Relaxed structures: P-3m1 MgCl2(0001) on P63/mmc LaSeF(10-12)

12 cells of MgCl2(0001) on 3 of LaSeF(10-12), with [1-210] along [10-1-1]; the film is strained by +1.1% and +0.8% in the plane and −0.4% along its normal. The learned potential PET-MAD placed the film on the substrate, for up to three pairs of terminations. DFT then relaxed up to 6 Å on each side of the interface, with the rest of the substrate held and the rest of the film rigid, and the same atoms of each slab alone.

The interface (96 Cl, 42 F, 42 La, 48 Mg and 42 Se atoms), relaxed in r2SCAN+rVV10:
270
Lattice="0 10.9627 0 -12.6161 0 0 0 0 53.76" pbc="T T F"
F -10.509 9.999 6.707
F -6.304 9.999 6.707
F -2.098 9.999 6.707
Se -10.516 2.071 7.172
Se -6.31 2.071 7.172
Se -2.105 2.071 7.172
La -8.41 4.221 7.215
La -4.205 4.221 7.215
La 0 4.221 7.215
Se -8.414 7.38 7.394
Se -4.208 7.38 7.394
Se -0.003 7.38 7.394
F -10.514 5.147 7.639
F -6.309 5.147 7.639
F -2.103 5.147 7.639
La -12.611 10.403 7.659
La -8.406 10.403 7.659
La -4.201 10.403 7.659
F -12.614 1.192 9.47
F -8.408 1.192 9.47
F -4.203 1.192 9.47
La -10.513 6.835 9.489
La -6.307 6.835 9.489
La -2.102 6.835 9.489
Se -10.512 9.865 10.003
Se -6.307 9.865 10.003
Se -2.102 9.865 10.003
Se -8.416 4.351 10.065
Se -4.211 4.351 10.065
Se -0.006 4.351 10.065
La -10.51 1.96 10.441
La -6.305 1.96 10.441
La -2.099 1.96 10.441
F -12.613 7.522 10.532
F -8.408 7.522 10.532
F -4.202 7.522 10.532
F -10.513 3.621 12.291
F -6.308 3.621 12.291
F -2.103 3.621 12.291
La -8.411 9.102 12.291
La -4.205 9.102 12.291
La 0 9.102 12.291
Se -8.411 1.283 12.744
Se -4.205 1.283 12.744
Se 0 1.283 12.744
Se -10.513 6.765 12.744
Se -6.308 6.765 12.744
Se -2.103 6.765 12.744
La -8.411 4.428 13.198
La -4.205 4.428 13.198
La 0 4.428 13.198
F -10.513 9.909 13.198
F -6.308 9.909 13.198
F -2.103 9.909 13.198
La -10.513 0.559 15.012
La -6.308 0.559 15.012
La -2.103 0.559 15.012
F -8.411 6.041 15.012
F -4.205 6.041 15.012
F 0 6.041 15.012
Se -10.513 3.703 15.466
Se -6.308 3.703 15.466
Se -2.103 3.703 15.466
Se -8.411 9.185 15.466
Se -4.205 9.185 15.466
Se 0 9.185 15.466
F -8.411 1.366 15.92
F -4.205 1.366 15.92
F 0 1.366 15.92
La -10.513 6.847 15.92
La -6.308 6.847 15.92
La -2.103 6.847 15.92
La -8.411 2.979 17.734
La -4.205 2.979 17.734
La 0 2.979 17.734
F -10.513 8.46 17.734
F -6.308 8.46 17.734
F -2.103 8.46 17.734
Se -10.513 0.642 18.188
Se -6.308 0.642 18.188
Se -2.103 0.642 18.188
Se -8.411 6.123 18.188
Se -4.205 6.123 18.188
Se 0 6.123 18.188
F -10.513 3.786 18.642
F -6.308 3.786 18.642
F -2.103 3.786 18.642
La -8.411 9.267 18.642
La -4.205 9.267 18.642
La 0 9.267 18.642
F -12.615 10.851 20.415
F -8.411 10.858 20.402
F -4.207 10.85 20.416
La -10.507 5.439 20.468
La -6.315 5.439 20.468
La -2.103 5.446 20.46
Se -12.613 3.05 20.885
Se -8.411 3.049 20.901
Se -4.209 3.05 20.886
Se -10.507 8.518 20.944
Se -6.315 8.518 20.943
Se -2.103 8.52 20.914
La -10.513 0.609 21.432
La -6.31 0.61 21.432
La -2.103 0.616 21.432
F -12.607 6.226 21.417
F -8.411 6.23 21.43
F -4.214 6.226 21.417
La -12.609 7.943 23.208
La -4.213 7.944 23.207
La -8.411 7.935 23.261
F -10.506 2.239 23.386
F -6.317 2.24 23.384
F -2.103 2.264 23.38
Se -4.2 0.028 23.549
Se -0.006 0.025 23.547
Se -8.412 10.938 23.529
Se -2.103 5.379 23.649
Se -10.502 5.345 23.675
Se -6.32 5.348 23.679
La -12.612 3.183 23.757
La -8.411 3.173 23.785
La -4.211 3.183 23.759
F -2.104 8.393 24.158
F -10.533 8.337 24.288
F -6.289 8.342 24.28
Cl -11.586 2.809 26.927
Cl -5.227 2.821 26.94
Cl -8.399 4.582 26.934
Cl -8.389 8.258 26.886
Cl -8.39 1.043 26.953
Cl -2.075 1.006 26.977
Cl -11.612 6.454 26.99
Cl -5.175 6.453 27.01
Cl -11.546 10.109 26.957
Cl -5.215 10.085 26.972
Cl -2.087 4.588 27.092
Cl -2.083 8.252 27.066
Mg -7.319 10.098 28.23
Mg -10.494 0.934 28.295
Mg -4.177 0.928 28.301
Mg -10.521 4.655 28.308
Mg -7.318 6.478 28.26
Mg -10.501 8.29 28.259
Mg -1.015 10.1 28.308
Mg -7.37 2.79 28.38
Mg -1.074 2.774 28.433
Mg -4.184 4.649 28.415
Mg -1.035 6.472 28.427
Mg -4.18 8.295 28.384
Cl -9.422 6.457 29.623
Cl -9.398 10.098 29.628
Cl -12.574 0.968 29.695
Cl -6.291 0.97 29.657
Cl -9.501 2.806 29.666
Cl -3.197 2.765 29.736
Cl -12.578 4.605 29.731
Cl -6.326 4.627 29.678
Cl -12.556 8.302 29.725
Cl -6.319 8.282 29.676
Cl -3.114 10.129 29.715
Cl -3.142 6.452 29.783
Cl -8.399 0.967 32.779
Cl -2.09 0.967 32.779
Cl -11.553 2.794 32.779
Cl -5.245 2.794 32.779
Cl -8.399 4.621 32.779
Cl -2.09 4.621 32.779
Cl -11.553 6.448 32.779
Cl -5.245 6.448 32.779
Cl -8.399 8.275 32.779
Cl -2.09 8.275 32.779
Cl -11.553 10.103 32.779
Cl -5.245 10.103 32.779
Mg -10.501 0.967 34.133
Mg -4.193 0.967 34.133
Mg -7.347 2.795 34.133
Mg -1.039 2.795 34.133
Mg -10.501 4.622 34.133
Mg -4.193 4.622 34.133
Mg -7.347 6.449 34.133
Mg -1.039 6.449 34.133
Mg -10.501 8.276 34.133
Mg -4.193 8.276 34.133
Mg -7.347 10.103 34.133
Mg -1.039 10.103 34.133
Cl -12.605 0.967 35.487
Cl -6.297 0.967 35.487
Cl -9.451 2.794 35.487
Cl -3.143 2.794 35.487
Cl -12.605 4.621 35.487
Cl -6.297 4.621 35.487
Cl -9.451 6.448 35.487
Cl -3.143 6.448 35.487
Cl -12.605 8.275 35.487
Cl -6.297 8.275 35.487
Cl -9.451 10.102 35.487
Cl -3.143 10.102 35.487
Cl -8.399 0.967 38.601
Cl -2.09 0.967 38.601
Cl -11.553 2.794 38.601
Cl -5.245 2.794 38.601
Cl -8.399 4.621 38.601
Cl -2.09 4.621 38.601
Cl -11.553 6.448 38.601
Cl -5.245 6.448 38.601
Cl -8.399 8.275 38.601
Cl -2.09 8.275 38.601
Cl -11.553 10.103 38.601
Cl -5.245 10.103 38.601
Mg -10.501 0.967 39.955
Mg -4.193 0.967 39.955
Mg -7.347 2.795 39.955
Mg -1.039 2.795 39.955
Mg -10.501 4.622 39.955
Mg -4.193 4.622 39.955
Mg -7.347 6.449 39.955
Mg -1.039 6.449 39.955
Mg -10.501 8.276 39.955
Mg -4.193 8.276 39.955
Mg -7.347 10.103 39.955
Mg -1.039 10.103 39.955
Cl -12.605 0.967 41.309
Cl -6.297 0.967 41.309
Cl -9.451 2.794 41.309
Cl -3.143 2.794 41.309
Cl -12.605 4.621 41.309
Cl -6.297 4.621 41.309
Cl -9.451 6.448 41.309
Cl -3.143 6.448 41.309
Cl -12.605 8.275 41.309
Cl -6.297 8.275 41.309
Cl -9.451 10.102 41.309
Cl -3.143 10.102 41.309
Cl -8.405 0.966 44.398
Cl -2.097 0.966 44.398
Cl -11.559 2.793 44.398
Cl -5.251 2.793 44.398
Cl -8.405 4.62 44.398
Cl -2.097 4.62 44.398
Cl -11.559 6.447 44.398
Cl -5.251 6.447 44.398
Cl -8.405 8.274 44.398
Cl -2.097 8.274 44.398
Cl -11.559 10.101 44.398
Cl -5.251 10.101 44.398
Mg -10.509 0.966 45.75
Mg -4.201 0.966 45.75
Mg -7.355 2.793 45.75
Mg -1.047 2.793 45.75
Mg -10.509 4.62 45.75
Mg -4.201 4.62 45.75
Mg -7.355 6.447 45.75
Mg -1.047 6.447 45.75
Mg -10.509 8.275 45.75
Mg -4.201 8.275 45.75
Mg -7.355 10.102 45.75
Mg -1.047 10.102 45.75
Cl -12.61 0.967 47.116
Cl -6.302 0.967 47.116
Cl -9.456 2.794 47.116
Cl -3.148 2.794 47.116
Cl -12.61 4.621 47.116
Cl -6.302 4.621 47.116
Cl -9.456 6.448 47.116
Cl -3.148 6.448 47.116
Cl -12.61 8.275 47.116
Cl -6.302 8.275 47.116
Cl -9.456 10.102 47.116
Cl -3.148 10.102 47.116

The strained slab of P-3m1 MgCl2(0001) alone (96 Cl and 48 Mg atoms), relaxed in r2SCAN+rVV10:
144
Lattice="0 10.9627 0 -12.6161 0 0 0 0 33.6" pbc="T T F"
Cl -8.398 0.959 6.738
Cl -2.09 0.959 6.737
Cl -11.551 2.787 6.737
Cl -5.242 2.786 6.738
Cl -8.397 4.613 6.738
Cl -2.087 4.615 6.734
Cl -11.55 6.44 6.738
Cl -5.242 6.44 6.737
Cl -8.398 8.268 6.738
Cl -2.089 8.268 6.737
Cl -11.552 10.094 6.737
Cl -5.244 10.095 6.739
Mg -10.502 0.96 8.1
Mg -4.192 0.962 8.101
Mg -7.346 2.788 8.101
Mg -1.039 2.789 8.1
Mg -10.5 4.615 8.103
Mg -4.192 4.616 8.1
Mg -7.346 6.443 8.1
Mg -1.038 6.443 8.1
Mg -10.502 8.27 8.101
Mg -4.194 8.27 8.101
Mg -7.346 10.095 8.101
Mg -1.039 10.097 8.1
Cl -12.606 0.96 9.454
Cl -6.294 0.959 9.453
Cl -9.449 2.789 9.452
Cl -3.139 2.789 9.451
Cl -12.604 4.615 9.453
Cl -6.294 4.616 9.452
Cl -9.448 6.443 9.453
Cl -3.141 6.443 9.453
Cl -12.603 8.271 9.453
Cl -6.293 8.269 9.457
Cl -9.448 10.095 9.453
Cl -3.141 10.096 9.453
Cl -8.397 0.957 12.529
Cl -2.089 0.957 12.529
Cl -11.551 2.784 12.529
Cl -5.243 2.784 12.529
Cl -8.397 4.611 12.529
Cl -2.089 4.611 12.529
Cl -11.551 6.438 12.529
Cl -5.243 6.438 12.529
Cl -8.397 8.265 12.529
Cl -2.089 8.265 12.529
Cl -11.551 10.092 12.529
Cl -5.243 10.092 12.529
Mg -10.5 0.957 13.883
Mg -4.192 0.957 13.883
Mg -7.346 2.784 13.883
Mg -1.038 2.784 13.883
Mg -10.5 4.611 13.883
Mg -4.192 4.611 13.883
Mg -7.346 6.438 13.883
Mg -1.038 6.438 13.883
Mg -10.5 8.265 13.883
Mg -4.192 8.265 13.883
Mg -7.346 10.093 13.883
Mg -1.038 10.093 13.883
Cl -12.604 0.956 15.237
Cl -6.296 0.956 15.237
Cl -9.45 2.783 15.237
Cl -3.142 2.783 15.237
Cl -12.604 4.611 15.237
Cl -6.296 4.611 15.237
Cl -9.45 6.438 15.237
Cl -3.142 6.438 15.237
Cl -12.604 8.265 15.237
Cl -6.296 8.265 15.237
Cl -9.45 10.092 15.237
Cl -3.142 10.092 15.237
Cl -8.397 0.957 18.351
Cl -2.089 0.957 18.351
Cl -11.551 2.784 18.351
Cl -5.243 2.784 18.351
Cl -8.397 4.611 18.351
Cl -2.089 4.611 18.351
Cl -11.551 6.438 18.351
Cl -5.243 6.438 18.351
Cl -8.397 8.265 18.351
Cl -2.089 8.265 18.351
Cl -11.551 10.092 18.351
Cl -5.243 10.092 18.351
Mg -10.5 0.957 19.705
Mg -4.192 0.957 19.705
Mg -7.346 2.784 19.705
Mg -1.038 2.784 19.705
Mg -10.5 4.611 19.705
Mg -4.192 4.611 19.705
Mg -7.346 6.438 19.705
Mg -1.038 6.438 19.705
Mg -10.5 8.265 19.705
Mg -4.192 8.265 19.705
Mg -7.346 10.093 19.705
Mg -1.038 10.093 19.705
Cl -12.604 0.956 21.059
Cl -6.296 0.956 21.059
Cl -9.45 2.783 21.059
Cl -3.142 2.783 21.059
Cl -12.604 4.611 21.059
Cl -6.296 4.611 21.059
Cl -9.45 6.438 21.059
Cl -3.142 6.438 21.059
Cl -12.604 8.265 21.059
Cl -6.296 8.265 21.059
Cl -9.45 10.092 21.059
Cl -3.142 10.092 21.059
Cl -8.403 0.955 24.148
Cl -2.095 0.955 24.148
Cl -11.557 2.782 24.148
Cl -5.249 2.782 24.148
Cl -8.403 4.609 24.148
Cl -2.095 4.609 24.148
Cl -11.557 6.437 24.148
Cl -5.249 6.437 24.148
Cl -8.403 8.264 24.148
Cl -2.095 8.264 24.148
Cl -11.557 10.091 24.148
Cl -5.249 10.091 24.148
Mg -10.508 0.956 25.5
Mg -4.199 0.956 25.5
Mg -7.354 2.783 25.5
Mg -1.045 2.783 25.5
Mg -10.508 4.61 25.5
Mg -4.199 4.61 25.5
Mg -7.354 6.437 25.5
Mg -1.045 6.437 25.5
Mg -10.508 8.264 25.5
Mg -4.199 8.264 25.5
Mg -7.354 10.091 25.5
Mg -1.045 10.091 25.5
Cl -12.608 0.956 26.866
Cl -6.3 0.956 26.866
Cl -9.454 2.784 26.866
Cl -3.146 2.784 26.866
Cl -12.608 4.611 26.866
Cl -6.3 4.611 26.866
Cl -9.454 6.438 26.866
Cl -3.146 6.438 26.866
Cl -12.608 8.265 26.866
Cl -6.3 8.265 26.866
Cl -9.454 10.092 26.866
Cl -3.146 10.092 26.866
